Relaxed structures from a DFT study of these cases:
- the reaction Hf(NMe2)* + F* + HNMe2(g) → Hf(NMe2)2* + HF(g) at a top Hf atom (originally bonded to already come out onto the surface, 6.3 Å from its site, and has 6 F) on fluorinated monoclinic HfO2(-111), with 18.3 F per nm²
- the reaction Hf(NMe2)2* + 2 F* → Hf vacancy + HfF2(NMe2)2(g) at a top Hf atom (originally bonded to already come out onto the surface, 6.3 Å from its site, and has 6 F) on fluorinated monoclinic HfO2(-111), with 18.3 F per nm²
- the reaction Hf* + 4 F* → Hf vacancy + HfF4(g) at a top Hf atom (originally bonded to already come out onto the surface, 6.3 Å from its site, and has 6 F) on fluorinated monoclinic HfO2(-111), with 18.3 F per nm²
- the reaction Hf* + 4 F* + 2 HNMe2(g) → Hf vacancy + HfF2(NMe2)2(g) + 2 HF(g) at a top Hf atom (originally bonded to already come out onto the surface, 6.3 Å from its site, and has 6 F) on fluorinated monoclinic HfO2(-111), with 18.3 F per nm²
- the reaction Hf(NMe2)* + F* + Ga(NMe2)3(g) → Hf(NMe2)2* + GaF(NMe2)2(g) at a top Hf atom (originally bonded to already come out onto the surface, 6.3 Å from its site, and has 6 F) on fluorinated monoclinic HfO2(-111), with 18.3 F per nm²
- the reaction Hf* + 4 F* + 2 Ga(NMe2)3(g) → Hf vacancy + HfF2(NMe2)2(g) + 2 GaF(NMe2)2(g) at a top Hf atom (originally bonded to already come out onto the surface, 6.3 Å from its site, and has 6 F) on fluorinated monoclinic HfO2(-111), with 18.3 F per nm²
- a top Hf atom (originally bonded to already come out onto the surface, 6.3 Å from its site, and has 6 F) carrying 1 NMe2 (the surface has 1 F fewer) on fluorinated monoclinic HfO2(-111), with 18.3 F per nm²
- a top Hf atom (originally bonded to already come out onto the surface, 6.3 Å from its site, and has 6 F) carrying 2 NMe2 (the surface has 2 F fewer) on fluorinated monoclinic HfO2(-111), with 18.3 F per nm²

They can include metastable forms and reference structures, such as a clean host or a free molecule. Learned potentials proposed many of the starting structures, and made any amorphous part.

A slab (C4F46H12Hf36N2O48), relaxed in r2SCAN+rVV10 with the first 48 atoms held:
148
Lattice="11.8704 0 0 -4.9449 11.0328 0 0 0 30" pbc="T T F"
F 9.338 1.95 6.002
F 3.736 5.632 6
F -1.868 9.308 6
F 6.496 1.331 6.55
F 0.893 5.012 6.549
F 7.156 8.689 6.55
F 2.478 2.904 6.79
F 8.741 6.584 6.793
F 3.136 10.257 6.793
F -0.059 2.375 6.91
F 6.208 6.051 6.912
F 0.603 9.726 6.913
F 7.902 3.656 7.112
F 2.297 7.333 7.113
F -3.308 11.009 7.113
F 10.588 0.273 7.436
F 4.982 3.952 7.436
F -0.624 7.63 7.437
O 4.238 0.622 7.831
Hf 9.644 2.478 7.787
O -1.368 4.301 7.831
Hf 4.039 6.155 7.787
O 4.898 7.978 7.832
Hf -1.566 9.832 7.787
Hf 6.326 0.195 8.047
Hf 0.721 3.875 8.045
Hf 6.986 7.552 8.046
Hf 3.796 2.488 8.232
Hf -1.809 6.166 8.234
Hf 4.457 9.844 8.233
F 8.348 0.873 8.5
F 2.743 4.551 8.499
F -2.862 8.229 8.502
Hf 0.484 0.349 8.714
Hf 6.749 4.027 8.713
Hf 1.143 7.705 8.713
F 1.806 2.053 8.871
O 5.873 2.157 8.941
F 8.072 5.729 8.873
O 0.267 5.835 8.941
F 2.467 9.407 8.875
O 6.533 9.512 8.942
O -0.677 2.062 9.205
O 5.588 5.74 9.205
O -0.017 9.419 9.206
O 8.494 3.226 9.455
O 2.889 6.904 9.455
O -2.716 10.583 9.456
O 3.789 2.913 10.187
O -1.788 6.544 10.171
O 4.473 10.279 10.16
O 6.558 0.208 10.474
O 0.979 3.84 10.511
O 7.28 7.576 10.466
O 0.231 0.243 10.777
O 6.469 3.94 10.82
O 0.867 7.612 10.816
Hf 5.449 2.004 11.127
Hf -0.07 5.616 11.104
Hf 6.136 9.331 11.093
O 4.873 7.772 11.199
O 4.179 0.427 11.341
Hf -0.327 2.228 11.312
Hf 5.975 6 11.288
Hf 0.381 9.666 11.302
O 9.566 1.694 11.486
Hf 8.513 3.5 11.521
O -1.35 4.043 11.475
O 4.042 5.359 11.54
Hf 2.929 7.148 11.51
Hf -2.693 10.848 11.495
O -1.585 9.065 11.573
Hf 8.325 0.113 11.684
Hf -2.85 7.46 11.667
Hf 2.751 3.802 11.783
O 8.042 5.57 11.96
O 2.436 9.222 11.975
O 1.767 1.875 12.059
O 7.178 1.914 12.318
O 1.666 5.591 12.31
O -3.981 9.296 12.337
O -1.153 6.546 12.595
O 5.121 10.221 12.624
O 4.417 2.866 12.729
O -0.38 1.402 13.294
O 6.019 6.308 13.331
O 0.526 10.047 13.337
O 3.39 7.485 13.523
O 8.521 3.699 13.583
O 8.057 0.058 13.81
O -3.192 7.271 13.813
O -2.437 10.937 13.797
F 0.848 7.51 13.922
O 2.264 3.622 13.951
Hf 7.704 5.449 14.108
Hf 2.29 9.153 14.11
Hf 1.367 1.734 14.185
F -0.013 4.993 14.264
F 6.235 3.82 14.353
Hf 10.235 0.08 14.461
Hf 7.615 2.058 14.482
Hf -1.139 6.817 14.55
F 6.344 8.671 14.5
Hf -3.463 9.173 14.51
F 5.529 1.395 14.63
Hf 4.251 3.376 14.768
Hf 1.87 5.666 14.83
O -1.442 8.795 14.836
O 3.944 5.331 14.899
O 9.516 1.788 14.983
Hf 4.884 7.15 14.99
Hf -0.618 10.671 14.951
F -4.547 10.899 15.119
F 4.133 9.313 15.165
F 3.197 1.637 15.361
F -2.465 5.553 15.414
F 6.656 6.09 15.712
F 2.586 7.421 15.74
F 1.134 9.732 15.707
F 0.479 2.362 15.755
F 0.203 6.575 16.045
F 7.452 0.932 16.23
F 7.886 3.283 16.203
F -3.663 8.67 16.33
F 1.917 4.623 16.41
F 4.919 3.177 16.541
F 10.233 0.082 16.603
F -1.071 10.65 16.793
F 4.938 7.475 16.856
Hf 9.179 1.821 17.226
H 8.97 5.13 17.947
H 2.964 10.258 17.908
N 10.103 3.382 18.016
H -1.141 5.391 17.953
H 0.351 3.281 18.133
H -0.461 1.733 18.278
C -1.954 4.771 18.351
C -0.542 2.804 18.549
N 8.436 1.017 18.905
C 2.847 10.741 18.879
H 1.773 10.817 19.088
H -1.969 4.914 19.441
H -0.511 2.846 19.646
H 3.296 10.079 19.63
C 8.402 1.583 20.242
H 8.894 2.555 20.26
H 7.368 1.719 20.582
H 8.901 0.923 20.963

A slab (C4F46H12Hf36N2O48), relaxed in r2SCAN+rVV10 with the first 48 atoms held:
148
Lattice="11.8704 0 0 -4.9449 11.0328 0 0 0 30" pbc="T T F"
F 9.338 1.95 6.002
F 3.736 5.632 6
F -1.868 9.308 6
F 6.496 1.331 6.55
F 0.893 5.012 6.549
F 7.156 8.689 6.55
F 2.478 2.904 6.79
F 8.741 6.584 6.793
F 3.136 10.257 6.793
F -0.059 2.375 6.91
F 6.208 6.051 6.912
F 0.603 9.726 6.913
F 7.902 3.656 7.112
F 2.297 7.333 7.113
F -3.308 11.009 7.113
F 10.588 0.273 7.436
F 4.982 3.952 7.436
F -0.624 7.63 7.437
O 4.238 0.622 7.831
Hf 9.644 2.478 7.787
O -1.368 4.301 7.831
Hf 4.039 6.155 7.787
O 4.898 7.978 7.832
Hf -1.566 9.832 7.787
Hf 6.326 0.195 8.047
Hf 0.721 3.875 8.045
Hf 6.986 7.552 8.046
Hf 3.796 2.488 8.232
Hf -1.809 6.166 8.234
Hf 4.457 9.844 8.233
F 8.348 0.873 8.5
F 2.743 4.551 8.499
F -2.862 8.229 8.502
Hf 0.484 0.349 8.714
Hf 6.749 4.027 8.713
Hf 1.143 7.705 8.713
F 1.806 2.053 8.871
O 5.873 2.157 8.941
F 8.072 5.729 8.873
O 0.267 5.835 8.941
F 2.467 9.407 8.875
O 6.533 9.512 8.942
O -0.677 2.062 9.205
O 5.588 5.74 9.205
O -0.017 9.419 9.206
O 8.494 3.226 9.455
O 2.889 6.904 9.455
O -2.716 10.583 9.456
O 3.791 2.927 10.176
O -1.795 6.548 10.175
O 4.474 10.274 10.165
O 6.561 0.21 10.474
O 0.98 3.841 10.491
O 7.29 7.567 10.485
O 0.23 0.24 10.785
O 6.467 3.944 10.819
O 0.869 7.622 10.811
Hf 5.452 2.001 11.118
Hf -0.071 5.621 11.095
Hf 6.14 9.324 11.092
O 4.88 7.766 11.189
O 4.174 0.42 11.301
Hf -0.335 2.234 11.307
Hf 5.991 5.995 11.324
Hf 0.377 9.665 11.294
O -1.344 4.045 11.446
O 9.572 1.686 11.467
Hf 8.513 3.503 11.511
Hf 2.936 7.154 11.506
Hf -2.691 10.846 11.496
O 4.061 5.357 11.589
O -1.591 9.061 11.587
Hf 8.323 0.128 11.689
Hf -2.855 7.441 11.696
Hf 2.737 3.807 11.755
O 8.055 5.538 12.009
O 2.44 9.233 11.97
O 1.723 1.889 12.068
O 7.186 1.927 12.312
O 1.668 5.603 12.281
O -3.981 9.297 12.356
O -1.141 6.548 12.594
O 5.124 10.221 12.631
O 4.344 2.794 12.684
O 6.105 6.407 13.35
O 0.537 10.074 13.326
O -0.435 1.459 13.356
O 3.413 7.517 13.51
O 8.679 3.628 13.561
O 8.085 0.1 13.827
O -2.408 10.969 13.776
O 2.279 3.66 13.946
F 6.181 3.894 13.944
O -3.168 7.271 13.859
F 0.862 7.54 13.902
Hf 2.298 9.176 14.095
Hf 1.376 1.768 14.188
Hf 7.754 5.377 14.21
F 0.016 5.023 14.269
Hf 10.292 0.044 14.458
Hf 7.67 2.143 14.5
Hf -1.109 6.864 14.542
F 6.339 8.822 14.545
Hf -3.422 9.194 14.511
F 5.595 1.45 14.572
Hf 4.291 3.424 14.675
O -1.4 8.846 14.841
O 3.968 5.375 14.863
Hf 1.888 5.688 14.85
Hf 4.924 7.185 14.941
Hf -0.589 10.74 14.922
F -4.465 10.968 15.111
F 4.107 9.332 15.177
O 9.432 1.609 15.308
F 3.253 1.686 15.321
F -2.382 5.586 15.442
F 6.685 6.196 15.717
F 2.55 7.478 15.719
F 1.221 9.893 15.7
F 0.544 2.428 15.772
F 7.689 3.819 15.753
F 0.216 6.603 16.05
F -3.634 8.73 16.339
F 5.051 3.26 16.413
F 1.967 4.678 16.44
F 7.23 1.433 16.464
F 5.488 10.81 16.625
H -1.527 3.569 16.8
F 4.91 7.448 16.825
F -1.003 10.716 16.777
Hf 9.039 1.078 17.408
C -1.542 3.707 17.883
H 9.765 4.623 18.099
H -0.505 3.844 18.207
H 4.355 8.911 18.394
N 9.719 2.556 18.549
H 2.595 8.777 18.496
N 3.367 10.736 18.63
C 3.471 9.315 18.88
H 1.273 10.907 18.946
H 7.1 1.4 19.06
C 7.161 0.321 19.284
C 9.713 2.707 19.992
H 3.539 9.119 19.957
H 9.141 3.595 20.29
H 7.23 0.237 20.375
H -1.137 2.825 20.376
H 9.271 1.832 20.469

A slab (C4F46H12Hf36N2O48), relaxed in r2SCAN+rVV10 with the first 48 atoms held:
148
Lattice="11.8704 0 0 -4.9449 11.0328 0 0 0 30" pbc="T T F"
F 9.338 1.95 6.002
F 3.736 5.632 6
F -1.868 9.308 6
F 6.496 1.331 6.55
F 0.893 5.012 6.549
F 7.156 8.689 6.55
F 2.478 2.904 6.79
F 8.741 6.584 6.793
F 3.136 10.257 6.793
F -0.059 2.375 6.91
F 6.208 6.051 6.912
F 0.603 9.726 6.913
F 7.902 3.656 7.112
F 2.297 7.333 7.113
F -3.308 11.009 7.113
F 10.588 0.273 7.436
F 4.982 3.952 7.436
F -0.624 7.63 7.437
O 4.238 0.622 7.831
Hf 9.644 2.478 7.787
O -1.368 4.301 7.831
Hf 4.039 6.155 7.787
O 4.898 7.978 7.832
Hf -1.566 9.832 7.787
Hf 6.326 0.195 8.047
Hf 0.721 3.875 8.045
Hf 6.986 7.552 8.046
Hf 3.796 2.488 8.232
Hf -1.809 6.166 8.234
Hf 4.457 9.844 8.233
F 8.348 0.873 8.5
F 2.743 4.551 8.499
F -2.862 8.229 8.502
Hf 0.484 0.349 8.714
Hf 6.749 4.027 8.713
Hf 1.143 7.705 8.713
F 1.806 2.053 8.871
O 5.873 2.157 8.941
F 8.072 5.729 8.873
O 0.267 5.835 8.941
F 2.467 9.407 8.875
O 6.533 9.512 8.942
O -0.677 2.062 9.205
O 5.588 5.74 9.205
O -0.017 9.419 9.206
O 8.494 3.226 9.455
O 2.889 6.904 9.455
O -2.716 10.583 9.456
O 3.795 2.926 10.186
O -1.791 6.552 10.175
O 4.474 10.283 10.161
O 6.569 0.216 10.482
O 0.99 3.842 10.512
O 7.286 7.571 10.476
O 0.232 0.244 10.781
O 6.465 3.942 10.818
O 0.872 7.619 10.815
Hf 5.453 1.999 11.129
Hf -0.069 5.625 11.105
Hf 6.14 9.325 11.092
O 4.873 7.767 11.181
O 4.176 0.416 11.277
Hf -0.332 2.234 11.309
Hf 5.987 6.002 11.319
Hf 0.38 9.669 11.296
O -1.347 4.051 11.431
O 9.568 1.697 11.479
Hf 8.514 3.519 11.492
Hf 2.935 7.152 11.512
Hf -2.686 10.843 11.492
O 4.061 5.35 11.596
O -1.58 9.061 11.593
Hf 8.332 0.122 11.691
Hf -2.856 7.446 11.692
Hf 2.747 3.797 11.774
O 8.038 5.556 11.993
O 2.437 9.234 11.978
O 1.74 1.879 12.07
O 7.199 1.936 12.323
O 1.669 5.599 12.305
O -3.975 9.298 12.344
O -1.152 6.543 12.602
O 5.118 10.21 12.619
O 4.353 2.751 12.721
O -0.411 1.458 13.32
O 6.089 6.427 13.346
O 0.552 10.129 13.325
O 8.659 3.695 13.542
O 3.396 7.509 13.512
O -2.396 10.975 13.763
O 8.095 0.104 13.851
F 6.159 3.916 13.943
O -3.184 7.273 13.851
F 0.844 7.56 13.893
O 2.273 3.64 13.958
Hf 2.291 9.173 14.103
Hf 1.376 1.751 14.168
Hf 7.715 5.408 14.199
F -0.002 5.017 14.265
Hf 7.743 2.178 14.45
Hf 10.243 0.058 14.461
F 6.351 8.788 14.542
Hf -3.423 9.195 14.508
Hf -1.131 6.844 14.558
Hf 4.293 3.437 14.717
F 5.721 1.458 14.819
Hf 1.875 5.695 14.832
O -1.396 8.843 14.821
O 3.953 5.379 14.862
Hf -0.589 10.741 14.927
Hf 4.907 7.2 14.966
F -4.455 10.957 15.054
O 9.503 1.742 15.182
F 4.112 9.316 15.15
F 3.259 1.677 15.319
F -2.443 5.583 15.436
F 6.628 6.135 15.731
F 2.55 7.474 15.717
F 1.212 9.89 15.707
F 0.38 2.338 15.763
F 7.6 3.675 15.788
F 0.226 6.607 16.032
F -3.623 8.73 16.335
F 1.942 4.634 16.395
F 4.952 3.304 16.494
F 5.491 10.915 16.489
F 4.911 7.512 16.837
F -1.047 10.699 16.77
Hf 10.318 1.931 17.309
F -1.487 3.834 17.337
N 8.509 1.491 18.101
H 3.709 10.414 18.061
H 7.004 0.011 18.203
H 6.618 2.433 18.293
H 1.015 3.099 18.266
H 1.978 1.614 18.388
H 8.003 3.526 18.367
C 8.047 0.17 18.508
N -0.115 1.344 18.577
C 7.648 2.536 18.653
C 1.089 2.136 18.774
H -4.129 10.509 18.905
H 5.982 10.507 19.076
C 11.827 0.065 19.256
H 8.086 0.053 19.599
H 7.628 2.48 19.749
H 1.261 2.332 19.841
H 0.062 0.197 20.341

A slab (C4F46H12Hf36N2O48), relaxed in r2SCAN+rVV10 with the first 48 atoms held:
148
Lattice="11.8704 0 0 -4.9449 11.0328 0 0 0 30" pbc="T T F"
F 9.338 1.95 6.002
F 3.736 5.632 6
F -1.868 9.308 6
F 6.496 1.331 6.55
F 0.893 5.012 6.549
F 7.156 8.689 6.55
F 2.478 2.904 6.79
F 8.741 6.584 6.793
F 3.136 10.257 6.793
F -0.059 2.375 6.91
F 6.208 6.051 6.912
F 0.603 9.726 6.913
F 7.902 3.656 7.112
F 2.297 7.333 7.113
F -3.308 11.009 7.113
F 10.588 0.273 7.436
F 4.982 3.952 7.436
F -0.624 7.63 7.437
O 4.238 0.622 7.831
Hf 9.644 2.478 7.787
O -1.368 4.301 7.831
Hf 4.039 6.155 7.787
O 4.898 7.978 7.832
Hf -1.566 9.832 7.787
Hf 6.326 0.195 8.047
Hf 0.721 3.875 8.045
Hf 6.986 7.552 8.046
Hf 3.796 2.488 8.232
Hf -1.809 6.166 8.234
Hf 4.457 9.844 8.233
F 8.348 0.873 8.5
F 2.743 4.551 8.499
F -2.862 8.229 8.502
Hf 0.484 0.349 8.714
Hf 6.749 4.027 8.713
Hf 1.143 7.705 8.713
F 1.806 2.053 8.871
O 5.873 2.157 8.941
F 8.072 5.729 8.873
O 0.267 5.835 8.941
F 2.467 9.407 8.875
O 6.533 9.512 8.942
O -0.677 2.062 9.205
O 5.588 5.74 9.205
O -0.017 9.419 9.206
O 8.494 3.226 9.455
O 2.889 6.904 9.455
O -2.716 10.583 9.456
O 3.793 2.924 10.183
O -1.789 6.551 10.175
O 4.473 10.282 10.164
O 6.569 0.215 10.479
O 0.988 3.842 10.513
O 7.287 7.571 10.478
O 0.231 0.243 10.783
O 6.463 3.941 10.819
O 0.875 7.62 10.816
Hf 5.453 1.999 11.125
Hf -0.068 5.626 11.106
Hf 6.137 9.33 11.099
O 4.877 7.769 11.184
O 4.179 0.415 11.288
Hf -0.338 2.237 11.309
Hf 5.99 6.001 11.32
Hf 0.384 9.666 11.297
O -1.349 4.053 11.43
O 9.566 1.698 11.47
Hf 8.511 3.516 11.496
Hf 2.939 7.155 11.513
Hf -2.682 10.831 11.484
O 4.058 5.353 11.586
O -1.579 9.055 11.587
Hf 8.333 0.126 11.694
Hf -2.857 7.44 11.691
Hf 2.746 3.804 11.767
O 8.042 5.553 11.991
O 2.442 9.238 11.978
O 1.742 1.868 12.062
O 7.193 1.931 12.321
O 1.672 5.602 12.31
O -3.973 9.292 12.342
O -1.147 6.543 12.604
O 5.129 10.23 12.633
O 4.341 2.767 12.71
O -0.428 1.506 13.332
O 6.083 6.398 13.348
O 0.55 10.097 13.329
O 8.65 3.681 13.543
O 3.425 7.534 13.507
O -2.389 10.966 13.757
O 8.087 0.11 13.857
O -3.183 7.261 13.851
F 0.857 7.545 13.901
O 2.254 3.627 13.953
F 6.155 3.894 13.952
Hf 1.386 1.732 14.133
Hf 2.302 9.172 14.104
Hf 7.714 5.394 14.206
F -0.007 5.001 14.269
Hf 10.222 0.087 14.487
Hf 7.707 2.177 14.471
F 6.35 8.747 14.544
Hf -3.429 9.177 14.503
Hf -1.127 6.834 14.56
F 5.645 1.447 14.706
Hf 4.279 3.417 14.708
Hf 1.867 5.674 14.845
O -1.403 8.83 14.833
O 3.944 5.364 14.855
Hf -0.593 10.723 14.924
Hf 4.906 7.188 14.972
F -4.472 10.936 14.979
O 9.477 1.76 15.207
F 4.122 9.346 15.188
F 3.229 1.675 15.332
F -2.439 5.583 15.44
F 6.634 6.146 15.735
F 2.565 7.459 15.709
F 1.209 9.87 15.706
F 0.407 2.267 15.799
F 7.617 3.725 15.782
F 0.236 6.593 16.035
F -3.631 8.774 16.343
F 1.942 4.598 16.399
F 5 3.265 16.463
F 5.595 11.018 16.516
H 7.11 1.379 16.623
F 4.893 7.481 16.845
F -1.008 10.717 16.777
H 3.2 11.01 17.071
Hf 10.533 2.082 17.265
F -1.187 3.985 17.256
C 7.701 0.893 17.464
N 8.669 1.765 18.029
H 6.907 0.609 18.166
H 1.245 3.115 18.316
H 7.33 3.37 18.417
H 2.012 1.56 18.692
N -0.107 1.557 18.753
C 1.172 2.224 18.942
C 8.087 2.759 18.925
H 8.863 3.432 19.297
H -4.427 10.675 19.395
H 5.696 10.959 19.449
C 11.615 0.393 19.605
H 7.618 2.277 19.791
H 1.298 2.538 19.986
H -0.176 0.668 20.665

A slab (C4F46H12Hf36N2O48), relaxed in r2SCAN+rVV10 with the first 48 atoms held:
148
Lattice="11.8704 0 0 -4.9449 11.0328 0 0 0 30" pbc="T T F"
F 9.338 1.95 6.002
F 3.736 5.632 6
F -1.868 9.308 6
F 6.496 1.331 6.55
F 0.893 5.012 6.549
F 7.156 8.689 6.55
F 2.478 2.904 6.79
F 8.741 6.584 6.793
F 3.136 10.257 6.793
F -0.059 2.375 6.91
F 6.208 6.051 6.912
F 0.603 9.726 6.913
F 7.902 3.656 7.112
F 2.297 7.333 7.113
F -3.308 11.009 7.113
F 10.588 0.273 7.436
F 4.982 3.952 7.436
F -0.624 7.63 7.437
O 4.238 0.622 7.831
Hf 9.644 2.478 7.787
O -1.368 4.301 7.831
Hf 4.039 6.155 7.787
O 4.898 7.978 7.832
Hf -1.566 9.832 7.787
Hf 6.326 0.195 8.047
Hf 0.721 3.875 8.045
Hf 6.986 7.552 8.046
Hf 3.796 2.488 8.232
Hf -1.809 6.166 8.234
Hf 4.457 9.844 8.233
F 8.348 0.873 8.5
F 2.743 4.551 8.499
F -2.862 8.229 8.502
Hf 0.484 0.349 8.714
Hf 6.749 4.027 8.713
Hf 1.143 7.705 8.713
F 1.806 2.053 8.871
O 5.873 2.157 8.941
F 8.072 5.729 8.873
O 0.267 5.835 8.941
F 2.467 9.407 8.875
O 6.533 9.512 8.942
O -0.677 2.062 9.205
O 5.588 5.74 9.205
O -0.017 9.419 9.206
O 8.494 3.226 9.455
O 2.889 6.904 9.455
O -2.716 10.583 9.456
O 3.802 2.9 10.185
O -1.785 6.602 10.165
O 4.474 10.295 10.169
O 6.605 0.184 10.505
O 1.013 3.871 10.505
O 7.256 7.555 10.482
O 0.216 0.274 10.796
O 6.481 3.939 10.819
O 0.885 7.621 10.82
Hf 5.49 1.986 11.123
Hf -0.107 5.655 11.11
Hf 6.137 9.335 11.1
Hf -0.266 2.312 11.241
O 4.856 7.77 11.239
O 4.201 0.42 11.283
O -1.385 4.09 11.256
Hf 5.982 5.991 11.294
Hf 0.389 9.674 11.303
Hf 8.545 3.498 11.518
Hf 2.935 7.146 11.491
Hf -2.676 10.86 11.491
O 9.674 1.693 11.614
O 4.027 5.357 11.554
O -1.566 9.063 11.581
Hf -2.846 7.472 11.71
Hf 8.392 0.105 11.754
Hf 2.794 3.758 11.788
O 8.031 5.549 11.986
O 2.467 9.195 12.037
O 1.751 1.839 12.05
O 7.245 1.896 12.293
O 1.638 5.589 12.327
O -3.966 9.296 12.264
O -1.189 6.521 12.632
O 4.478 2.833 12.702
O 5.104 10.154 12.656
F -0.19 2.715 13.304
O 5.992 6.311 13.334
O 0.506 10.038 13.337
O 8.714 3.681 13.593
O 3.232 7.306 13.634
O -2.336 10.986 13.729
O 8.058 0.024 13.947
O 2.404 3.692 13.93
O -3.246 7.352 13.858
F 0.748 7.526 14.017
Hf 7.683 5.388 14.095
Hf 2.185 9.127 14.125
Hf 1.411 1.763 14.236
O 0.201 0.13 14.254
Hf -3.522 9.37 14.427
Hf 7.703 2.121 14.455
O 6.442 3.797 14.536
F 0.001 5.194 14.481
Hf 2.014 5.679 14.511
Hf -1.254 6.891 14.642
F 6.29 8.731 14.593
F 5.66 1.345 14.653
Hf 5.218 10.777 14.689
F 9.771 1.701 14.754
Hf 4.496 3.386 14.796
O -1.519 8.885 14.864
O 4.006 5.309 15.049
Hf 4.934 7.081 15.032
Hf -0.628 10.713 14.979
F 3.29 1.662 15.235
F 4.001 9.083 15.203
F 9.317 5.533 15.434
F 6.752 6.271 15.714
F 1.165 9.837 15.728
F 0.755 2.346 15.905
F 2.307 7.352 15.889
F 7.693 1.911 16.336
F -3.739 9.535 16.299
F 1.643 5.047 16.368
F -0.291 6.955 16.383
F 4.796 3.086 16.645
F 5.429 10.667 16.562
F -0.996 10.783 16.829
F 4.842 7.348 16.903
H 3.424 8.999 17.821
H 2.303 10.375 17.947
Hf 1.392 6.623 17.973
C 2.629 9.44 18.424
H 1.917 3.88 18.601
N 1.521 8.518 18.592
H 3.678 3.768 18.719
N 2.898 5.728 18.929
F -0.105 5.885 18.882
H 0.068 10.019 18.923
C 2.796 4.285 19.113
H 4.977 5.825 19.264
C 0.453 9.107 19.393
H 3.067 9.71 19.394
H 4.111 7.348 19.49
H -0.378 8.408 19.509
C 4.043 6.27 19.631
H 2.698 4.036 20.177
H 0.817 9.367 20.396
H 3.974 6.065 20.707

A slab (C4F46H12Hf36N2O48), relaxed in r2SCAN+rVV10 with the first 48 atoms held:
148
Lattice="11.8704 0 0 -4.9449 11.0328 0 0 0 30" pbc="T T F"
F 9.338 1.95 6.002
F 3.736 5.632 6
F -1.868 9.308 6
F 6.496 1.331 6.55
F 0.893 5.012 6.549
F 7.156 8.689 6.55
F 2.478 2.904 6.79
F 8.741 6.584 6.793
F 3.136 10.257 6.793
F -0.059 2.375 6.91
F 6.208 6.051 6.912
F 0.603 9.726 6.913
F 7.902 3.656 7.112
F 2.297 7.333 7.113
F -3.308 11.009 7.113
F 10.588 0.273 7.436
F 4.982 3.952 7.436
F -0.624 7.63 7.437
O 4.238 0.622 7.831
Hf 9.644 2.478 7.787
O -1.368 4.301 7.831
Hf 4.039 6.155 7.787
O 4.898 7.978 7.832
Hf -1.566 9.832 7.787
Hf 6.326 0.195 8.047
Hf 0.721 3.875 8.045
Hf 6.986 7.552 8.046
Hf 3.796 2.488 8.232
Hf -1.809 6.166 8.234
Hf 4.457 9.844 8.233
F 8.348 0.873 8.5
F 2.743 4.551 8.499
F -2.862 8.229 8.502
Hf 0.484 0.349 8.714
Hf 6.749 4.027 8.713
Hf 1.143 7.705 8.713
F 1.806 2.053 8.871
O 5.873 2.157 8.941
F 8.072 5.729 8.873
O 0.267 5.835 8.941
F 2.467 9.407 8.875
O 6.533 9.512 8.942
O -0.677 2.062 9.205
O 5.588 5.74 9.205
O -0.017 9.419 9.206
O 8.494 3.226 9.455
O 2.889 6.904 9.455
O -2.716 10.583 9.456
O 3.789 2.897 10.187
O -1.788 6.581 10.176
O 4.481 10.296 10.161
O 6.588 0.193 10.483
O 1.011 3.866 10.52
O 7.268 7.556 10.484
O 0.215 0.263 10.797
O 6.478 3.943 10.814
O 0.88 7.616 10.823
Hf 5.471 1.998 11.116
Hf -0.092 5.657 11.138
Hf 6.146 9.319 11.078
Hf -0.267 2.312 11.244
O 4.858 7.776 11.22
O 4.199 0.415 11.305
O -1.379 4.09 11.291
Hf 5.973 5.995 11.297
Hf 0.378 9.668 11.289
Hf 8.542 3.505 11.519
O 4.028 5.351 11.536
Hf 2.928 7.129 11.503
Hf -2.677 10.854 11.491
O 9.664 1.696 11.6
O -1.581 9.057 11.562
Hf 8.365 0.126 11.706
Hf -2.83 7.449 11.725
Hf 2.782 3.771 11.817
O 8.013 5.542 12.002
O 2.452 9.22 11.993
O 1.745 1.825 12.056
O 7.234 1.905 12.272
O 1.649 5.587 12.349
O -3.969 9.282 12.287
O 5.112 10.192 12.631
O 4.47 2.83 12.701
O -1.158 6.548 12.658
F -0.221 2.626 13.324
O 5.955 6.322 13.342
O 0.464 9.945 13.34
O 8.708 3.668 13.602
O 3.302 7.391 13.575
O -2.343 10.949 13.742
O 8.047 0.033 13.879
O 2.386 3.643 13.947
O -3.275 7.322 13.864
Hf 7.64 5.373 14.109
Hf 2.198 9.122 14.072
Hf 1.422 1.735 14.244
F 0.826 7.472 14.191
O 0.209 0.068 14.292
Hf 7.691 2.107 14.437
Hf -3.549 9.318 14.4
O 6.428 3.753 14.519
F -0.023 5.126 14.485
F 6.211 8.706 14.468
F 5.646 1.292 14.618
Hf 5.202 10.747 14.583
Hf 1.975 5.609 14.723
Hf -1.256 6.843 14.712
F 9.764 1.65 14.807
Hf 4.485 3.332 14.801
O -1.582 8.855 14.914
O 4.051 5.256 14.996
Hf 4.856 7.07 15.03
Hf -0.629 10.656 14.994
F 3.956 9.183 15.239
F 3.286 1.606 15.267
F 9.259 5.51 15.457
F 6.647 6.178 15.725
F 1.193 9.801 15.72
F 0.711 2.206 15.926
F 2.749 7.19 15.893
F 7.668 1.84 16.315
F -3.986 9.196 16.317
F 1.765 4.748 16.377
F -0.299 6.864 16.373
F 5.603 10.544 16.543
F 4.812 3.048 16.648
F 5.257 7.834 16.838
F -1.029 10.703 16.84
H 3.359 8.958 17.821
Hf 6.401 9.312 18.173
H 0.632 1.814 18.594
H 10.885 1.136 18.839
F 7.413 7.809 18.77
H 2.609 0.333 18.917
C 3.388 9.273 18.864
H 2.775 10.18 18.961
N -4.362 10.766 18.979
C 0.056 1.077 19.166
N 4.75 9.517 19.309
H -2.605 9.649 19.263
C -2.988 10.655 19.438
H 2.906 8.483 19.456
H 0.092 1.368 20.224
H -2.92 10.867 20.514
C 4.766 9.941 20.699
H 4.171 10.854 20.841
H 5.785 10.141 21.03
H 4.343 9.167 21.352
